Relaxed surfaces of FePt2 (I4/mmm)

Miller indices refer to the conventional cell with roughly a = 2.7 Å, c = 11.4 Å. A slab's termination, or an adsorbate's site, needn't be the most stable one. Unless it was free, the lattice is the bulk crystal's, which may come from another functional.

A (001) slab (3 Fe and 6 Pt atoms, net moment 11.9 μB), relaxed in r2SCAN:
9
Lattice="2.7456 0 0 0 2.7456 0 0 0 29.2654" pbc="T T F"
Pt 0 0 7.14
Fe 1.373 1.373 8.885
Pt 0 0 10.713
Pt 1.373 1.373 12.825
Fe 0 0 14.633
Pt 1.373 1.373 16.441
Pt 0 0 18.553
Fe 1.373 1.373 20.381
Pt 0 0 22.125

A (103) slab (5 Fe and 10 Pt atoms, net moment 19.9 μB), relaxed in r2SCAN:
15
Lattice="2.7456 0 0 -1.3728 7.0482 0 0 0 23.2536" pbc="T T F"
Pt 0 1.553 7.188
Fe 1.373 3.802 7.217
Pt 0 6.094 7.172
Pt 0 4.454 9.347
Fe 1.373 2.181 9.367
Pt 1.373 6.982 9.483
Pt 0 2.897 11.544
Fe 1.373 0.631 11.627
Pt 1.373 5.414 11.709
Pt 0 1.328 13.771
Pt 1.373 3.857 13.907
Fe 0 6.129 13.887
Fe 0 4.508 16.037
Pt 1.373 2.217 16.082
Pt 1.373 6.757 16.065

A (102) slab (18 Fe and 36 Pt atoms, net moment 72 μB), relaxed in r2SCAN:
54
Lattice="5.4912 0 0 0 12.6893 0 0 0 25.3583" pbc="T T F"
Fe 0.003 12.48 7.442
Pt 1.384 10.328 7.6
Pt 4.11 10.331 7.599
Pt 0.001 7.927 7.97
Pt 2.747 7.924 7.98
Fe 1.371 5.721 8.443
Fe 4.122 5.72 8.441
Pt 0.002 3.546 8.729
Pt 2.746 3.527 8.743
Pt 1.389 1.124 9.076
Pt 4.106 1.122 9.079
Fe 2.746 11.588 9.413
Fe 5.489 11.492 9.588
Pt 1.379 9.306 10.118
Pt 4.112 9.305 10.118
Pt 0 6.773 10.409
Pt 2.747 6.769 10.413
Fe 1.373 4.526 10.757
Fe 4.12 4.524 10.757
Pt 0.002 2.297 11.278
Pt 2.746 2.293 11.283
Pt 1.38 12.494 11.566
Pt 4.113 12.499 11.571
Fe 2.749 10.309 12.113
Fe 5.488 10.308 12.12
Pt 1.373 8.115 12.553
Pt 4.118 8.108 12.552
Pt 0.001 5.58 12.807
Pt 2.746 5.572 12.806
Fe 1.369 3.378 13.245
Fe 4.122 3.379 13.239
Pt 0.005 1.189 13.788
Pt 2.739 1.193 13.792
Pt 1.372 11.395 14.076
Pt 4.117 11.39 14.08
Fe 2.745 9.161 14.601
Fe 5.489 9.163 14.602
Pt 1.372 6.918 14.946
Pt 4.119 6.914 14.949
Pt 0.007 4.383 15.241
Pt 2.739 4.382 15.241
Fe 4.12 2.195 15.77
Fe 1.372 2.099 15.946
Pt 0.013 12.565 16.28
Pt 2.73 12.564 16.282
Pt 4.117 10.142 16.629
Pt 1.372 10.16 16.615
Fe 2.748 7.966 16.915
Fe 5.488 7.967 16.917
Pt 1.372 5.764 17.378
Pt 4.118 5.76 17.388
Pt 0.008 3.356 17.76
Pt 2.735 3.359 17.759
Fe 4.115 1.207 17.917

A (101) slab (8 Fe and 16 Pt atoms, net moment 32.8 μB), relaxed in r2SCAN:
24
Lattice="5.4912 0 0 -1.3728 5.8822 0 0 0 24.899" pbc="T T F"
Fe 4.115 5.796 7.45
Pt 2.739 3.747 8.049
Pt 0.018 3.77 8.043
Pt 1.382 1.494 8.84
Pt 4.104 1.496 8.831
Fe 1.382 5.293 9.599
Fe 4.118 5.236 9.766
Pt 0.005 3.178 10.732
Pt 2.738 3.181 10.736
Pt 1.379 0.764 11.516
Pt 4.113 0.758 11.513
Fe 1.363 4.601 12.449
Fe 4.128 4.6 12.45
Pt -0.006 2.556 13.383
Pt 2.751 2.561 13.386
Pt 1.368 0.141 14.167
Pt 4.126 0.139 14.163
Fe 1.373 3.965 15.133
Fe 4.109 3.908 15.3
Pt -0.009 1.825 16.059
Pt 2.76 1.823 16.068
Pt -0.018 5.432 16.856
Pt 2.752 5.454 16.85
Fe 1.376 3.405 17.449
